Relaxed structures: Zn0.8125Mg0.1875Se0.4375Te0.5625/CdS0.4375Se0.5625 on InP(001)

Each layer is strained to the substrate's lattice, and an alloy is one quasirandom cell.

Bulk Zn0.8125Mg0.1875Se0.4375Te0.5625, strained in its (001) plane (3 Mg, 7 Se, 9 Te and 13 Zn atoms), relaxed in r2SCAN+rVV10:
32
Lattice="8.3226 0 0 0 8.3226 0 0 0 12.0761" pbc="T T T"
Zn 0.099 4.102 0.695
Zn 0.029 0.034 0.777
Zn 4.139 0.03 0.949
Zn 4.021 4.121 0.863
Se 6.292 0.045 2.175
Te 6.273 4.117 2.201
Se 2.013 4.158 2.264
Se 2.031 8.312 2.257
Zn 2.059 2.067 3.592
Zn 6.261 1.974 3.663
Zn 1.991 6.244 3.674
Mg 6.364 6.378 3.779
Te 4.136 2.04 5.183
Te 0.024 2.05 5.195
Se 0.101 6.278 5.281
Te 4.07 6.268 5.281
Zn 0.025 4.224 6.643
Zn 0.096 8.275 6.747
Zn 4.151 4.12 6.762
Zn 4.044 0.032 6.865
Te 6.275 0.022 8.272
Se 2.027 0.075 8.266
Te 2.043 4.123 8.29
Te 6.291 4.12 8.265
Zn 1.984 1.995 9.81
Mg 1.962 6.4 9.83
Zn 6.361 2.068 9.91
Mg 6.362 6.233 10.002
Te 4.129 2.046 11.349
Se 0.051 2.039 11.359
Se 0.062 6.261 11.523
Te 4.106 6.265 11.496

A superlattice of the two layers (24 Cd, 4 Mg, 9 S, 26 Se, 13 Te and 20 Zn atoms), relaxed in r2SCAN:
96
Lattice="8.3226 0 0 0 8.3226 0 0 0 36.6249" pbc="T T T"
Zn 0.085 4.087 0.722
Zn 0.024 0.054 0.788
Zn 4.031 4.173 0.799
Zn 4.129 8.322 0.869
Se 6.258 0.047 2.137
Te 6.244 4.148 2.189
Se 2.038 4.184 2.228
Se 2.052 8.303 2.219
Zn 2.072 2.075 3.538
Zn 6.223 1.984 3.623
Zn 2.001 6.252 3.649
Mg 6.37 6.403 3.748
Te 0.016 2.057 5.128
Te 4.12 2.043 5.163
Se 0.103 6.287 5.242
Te 4.078 6.273 5.252
Zn 0.021 4.227 6.595
Zn 4.146 4.127 6.729
Zn 0.091 8.289 6.701
Zn 4.03 0.03 6.834
Te 6.271 0.018 8.23
Se 2.013 0.067 8.234
Te 2.033 4.122 8.247
Te 6.291 4.121 8.223
Zn 1.98 1.994 9.766
Mg 1.95 6.387 9.791
Zn 6.358 2.065 9.859
Mg 6.37 6.228 9.956
Se 0.046 2.041 11.308
Te 4.125 2.049 11.299
Te 4.106 6.266 11.443
Se 0.058 6.262 11.478
Zn 0.096 4.1 12.719
Zn 0.027 0.04 12.801
Zn 4.021 4.123 12.891
Zn 4.137 0.032 12.973
Se 6.294 0.054 14.199
Te 6.276 4.116 14.222
Se 2.01 4.151 14.29
Se 2.028 8.317 14.285
Zn 2.051 2.067 15.63
Zn 6.269 1.98 15.696
Zn 1.997 6.241 15.696
Mg 6.393 6.381 15.782
Te 4.143 2.036 17.192
Te 0.018 2.038 17.251
Se 0.106 6.268 17.27
Te 4.097 6.26 17.256
Cd 0.008 4.231 18.946
Cd 4.171 4.124 19.028
Cd 0.092 8.24 19.043
Cd 4.084 0.012 19.117
S 2.062 0 20.641
Se 2.061 4.146 20.596
Se 6.277 4.156 20.603
Se 6.272 8.315 20.599
Cd 2.089 6.279 22.132
Cd 2.019 2.029 22.168
Cd 6.318 2.072 22.234
Cd 6.244 6.237 22.215
S 0.033 2.072 23.747
Se 4.144 2.073 23.732
Se 0.035 6.241 23.775
Se 4.136 6.242 23.778
Cd 0.064 0.064 25.3
Cd 0.066 4.088 25.294
Cd 4.105 0.011 25.371
Cd 4.101 4.144 25.365
S 2.061 0.025 26.871
Se 6.268 0.025 26.86
S 2.06 4.133 26.871
Se 6.267 4.133 26.863
Cd 2.022 6.24 28.3
Cd 2.079 2.08 28.379
Cd 6.306 6.245 28.429
Cd 6.243 2.074 28.504
S 0.036 2.07 29.902
S 4.125 2.069 29.896
S 0.041 6.253 29.901
Se 4.127 6.255 29.901
Cd 0.009 4.162 31.344
Cd 0.047 0.001 31.386
Cd 4.154 4.098 31.414
Cd 4.105 0.066 31.459
S 2.052 0.028 32.943
Se 6.26 0.032 32.975
Se 2.057 4.141 32.99
Se 6.265 4.13 32.984
Cd 2.016 2.005 34.528
Cd 6.231 6.244 34.549
Cd 2.081 6.324 34.456
Cd 6.297 2.079 34.647
S 0.045 2.051 36.138
Se 4.107 2.062 36.134
Se 0.031 6.259 36.113
Se 4.118 6.271 36.12
